Relaxed structures from a DFT study of these cases:
- bulk wurtzite AlN; stress-free
- bulk tetragonal WSi2; stress-free
- a shorted capacitor of wurtzite AlN (0001) between WSi2(110) electrodes; 8 cation planes thick, tetragonal WSi2 strained to fit the film, abrupt single-domain model

They can include metastable forms, forms that only their symmetry keeps from distorting, and reference structures, such as a clean host or a free molecule. Many lattices were held, and may come from another functional. Learned potentials proposed many of the starting structures, and made any amorphous part.

An electrode's bulk crystal (WSi2), relaxed in r2SCAN+rVV10 with the lattice free:
{"group": "I4/mmm", "cell": {"a": 3.205, "c": 7.793}, "sites": [["Si", "4e", 0, 0, 0.3348], ["W", "2a", 0, 0, 0]]}

A periodic stack of film and electrode (72 Al, 72 N, 40 Si and 20 W atoms), relaxed in r2SCAN+rVV10 with its third lattice vector free:
204
Lattice="9.302 0 0 -4.651 8.0558 0 -0.2666 0.5285 31.7445" pbc="T T T"
Al 0.019 0.005 0.04
Al 6.2 0 -0.002
Al 1.631 2.708 0.08
Al 7.702 2.714 0.133
N 4.685 2.675 1.786
N -3.05 5.388 1.802
N -1.521 8.063 1.842
N 1.598 2.693 1.947
N 0.037 5.399 1.852
N 3.158 5.368 1.875
N -4.62 8.076 1.921
N 1.57 8.058 1.883
N -1.537 2.696 1.98
Al 1.589 0.9 2.492
Al 4.677 0.909 2.454
Al 7.772 0.895 2.501
Al 0.035 3.603 2.478
Al 3.162 3.581 2.466
Al 6.204 3.604 2.452
Al -1.517 6.276 2.452
Al 1.598 6.265 2.462
Al 4.704 6.273 2.453
N -1.514 6.277 4.348
N 1.591 0.902 4.377
N 4.683 0.91 4.35
N 7.782 0.899 4.384
N 0.038 3.601 4.37
N 3.15 3.59 4.361
N 6.219 3.602 4.351
N 1.59 6.273 4.357
N 4.695 6.275 4.352
Al -1.522 2.703 4.938
Al 1.591 2.7 4.948
Al 3.145 5.381 4.949
Al 4.687 2.697 4.962
Al -3.064 5.385 4.954
Al 0.037 5.385 4.955
Al -4.614 8.063 4.956
Al -1.511 8.065 4.957
Al 1.58 8.063 4.955
N -1.516 2.701 6.837
N 1.589 2.7 6.845
N -3.061 5.385 6.846
N 0.037 5.387 6.847
N 3.14 5.384 6.844
N -4.613 8.067 6.85
N -1.51 8.067 6.848
N 1.583 8.067 6.847
N 4.689 2.696 6.851
Al 1.589 0.909 7.436
Al 4.688 0.907 7.444
Al 7.787 0.911 7.432
Al 0.035 3.593 7.432
Al 3.139 3.594 7.439
Al 6.24 3.595 7.438
Al -1.512 6.279 7.442
Al 1.589 6.278 7.439
Al 4.69 6.278 7.44
N 1.591 0.91 9.332
N 4.69 0.911 9.335
N 7.789 0.913 9.329
N 0.038 3.596 9.328
N 3.141 3.596 9.333
N 6.241 3.597 9.329
N -1.512 6.281 9.333
N 1.59 6.282 9.332
N 4.692 6.279 9.334
Al -1.513 2.703 9.926
Al 1.588 2.702 9.92
Al 4.694 2.702 9.925
Al -3.059 5.384 9.929
Al 0.039 5.386 9.923
Al 3.14 5.387 9.924
Al -4.613 8.072 9.919
Al -1.51 8.071 9.927
Al 1.589 8.073 9.926
N -1.515 2.706 11.821
N 1.587 2.704 11.816
N 4.697 2.704 11.818
N -3.057 5.383 11.823
N 0.037 5.389 11.815
N 3.138 5.39 11.818
N -4.614 8.074 11.813
N -1.507 8.072 11.821
N 1.588 8.076 11.822
Al 1.59 0.91 12.398
Al 4.69 0.919 12.421
Al 7.79 0.917 12.41
Al 0.034 3.601 12.409
Al 3.145 3.595 12.401
Al 6.24 3.597 12.436
Al -1.51 6.282 12.418
Al 1.584 6.285 12.408
Al 4.695 6.281 12.4
N 1.591 0.905 14.29
N 4.69 0.923 14.318
N 7.792 0.92 14.304
N 0.035 3.605 14.301
N 3.149 3.592 14.288
N 6.242 3.598 14.343
N -1.509 6.283 14.314
N 1.581 6.286 14.301
N 4.698 6.281 14.289
Al -1.501 2.705 14.929
Al 1.593 2.703 14.854
Al 4.683 2.708 14.949
Al -3.06 5.397 14.926
Al 0.035 5.388 14.91
Al 3.143 5.384 14.856
Al -4.615 8.069 14.861
Al -1.508 8.074 14.898
Al 1.59 8.08 14.895
N 1.59 2.681 16.727
N 3.142 5.386 16.724
N -1.474 2.697 16.837
N -3.062 5.421 16.829
N 0.038 5.386 16.824
N -4.613 8.062 16.767
N -1.523 8.078 16.798
N 1.597 8.075 16.78
N 4.672 2.71 16.865
Al 1.568 0.917 17.329
Al 7.8 0.89 17.414
Al 0.106 3.592 17.436
Al 3.077 3.63 17.434
Al 1.615 6.271 17.368
Al 4.648 6.281 17.381
Al 4.7 0.889 17.462
Al 6.258 3.607 17.485
Al -1.493 6.303 17.465
Si 6.528 1.25 19.832
Si 4.285 5.188 19.836
Si 1.939 6.571 19.841
Si 1.953 1.228 19.914
Si -0.377 2.534 19.94
Si 4.282 2.523 19.911
W 4.29 7.927 19.92
W 1.934 3.87 19.997
Si -0.437 5.233 19.956
Si -2.666 6.508 19.975
W -0.412 7.898 20.05
W 6.597 3.867 20.128
Si 7.768 0.51 22.098
Si 3.107 3.203 22.125
Si 0.777 4.547 22.146
W 3.107 5.899 22.129
Si -3.887 7.244 22.13
Si 0.778 7.237 22.133
Si 3.103 0.517 22.164
W 5.433 1.841 22.2
W 0.787 1.854 22.193
Si -1.526 3.188 22.192
Si 5.417 4.549 22.172
W -1.545 5.891 22.236
Si 1.938 1.193 24.434
Si 6.605 1.196 24.402
Si 4.276 2.515 24.41
W 1.953 3.875 24.376
W 6.604 3.873 24.411
Si -0.387 5.219 24.422
Si 4.249 5.226 24.401
Si -2.716 6.564 24.402
Si 1.939 6.559 24.384
W -0.391 7.894 24.417
W 4.256 7.897 24.388
Si -0.38 2.509 24.451
W 3.101 5.889 26.55
W 0.793 1.834 26.591
W 5.415 1.878 26.573
Si 3.08 3.171 26.633
Si 0.809 4.441 26.589
Si 5.464 4.544 26.613
W -1.555 5.88 26.604
Si 3.089 0.514 26.75
Si -3.874 7.244 26.66
Si 0.801 7.369 26.698
Si 7.769 0.509 26.752
Si -1.55 3.148 26.776
Si 0.03 5.584 28.493
Si 4.308 2.547 28.742
Si 4.256 5.129 28.674
W 2.063 3.938 28.793
W 4.266 7.634 28.85
W 6.497 3.894 28.851
Si -2.631 6.612 28.908
W -0.527 7.992 28.97
Si 1.03 1.637 29.4
Si 1.81 6.876 29.369
Si 7.611 1.627 29.491
Si -0.361 3.676 29.67
N 4.405 1.325 30.971
N -1.731 6.846 30.958
N 2.818 4.102 31.095
N 6.005 4.108 31.105
N 4.424 6.874 31.128
N 1.299 1.459 31.209
N 1.394 6.785 31.166
N 7.476 1.461 31.291
N -0.261 4.075 31.389
Al 4.414 3.197 31.56
Al -3.327 5.921 31.597
Al 2.854 0.54 31.69
Al -0.224 5.926 31.696
Al 2.947 5.87 31.714
